Relaxed crystal structures

Th4AlGe (I422), relaxed in r2SCAN:
{"group": "I422", "cell": {"a": 7.529, "c": 5.948}, "sites": [["Th", "8j", 0.1599, 0.6599, 0.25], ["Al", "2a", 0, 0, 0], ["Ge", "2b", 0, 0, 0.5]]}

ThScGe4 (Amm2), relaxed in r2SCAN:
{"group": "Amm2", "cell": {"a": 3.872, "b": 3.969, "c": 16.42}, "sites": [["Th", "2a", 0, 0, 0], ["Sc", "2b", 0.5, 0, 0.2158], ["Ge", "2a", 0, 0, 0.3525], ["Ge", "2a", 0, 0, 0.6743], ["Ge", "2b", 0.5, 0, 0.5754], ["Ge", "2b", 0.5, 0, 0.8484]]}

Ti2AlGe3 (Amm2), relaxed in r2SCAN:
{"group": "Amm2", "cell": {"a": 3.759, "b": 3.677, "c": 13.822}, "sites": [["Ti", "2a", 0, 0, 0], ["Ti", "2b", 0.5, 0, 0.2044], ["Ge", "2a", 0, 0, 0.3493], ["Al", "2a", 0, 0, 0.6711], ["Ge", "2b", 0.5, 0, 0.5511], ["Ge", "2b", 0.5, 0, 0.8521]]}
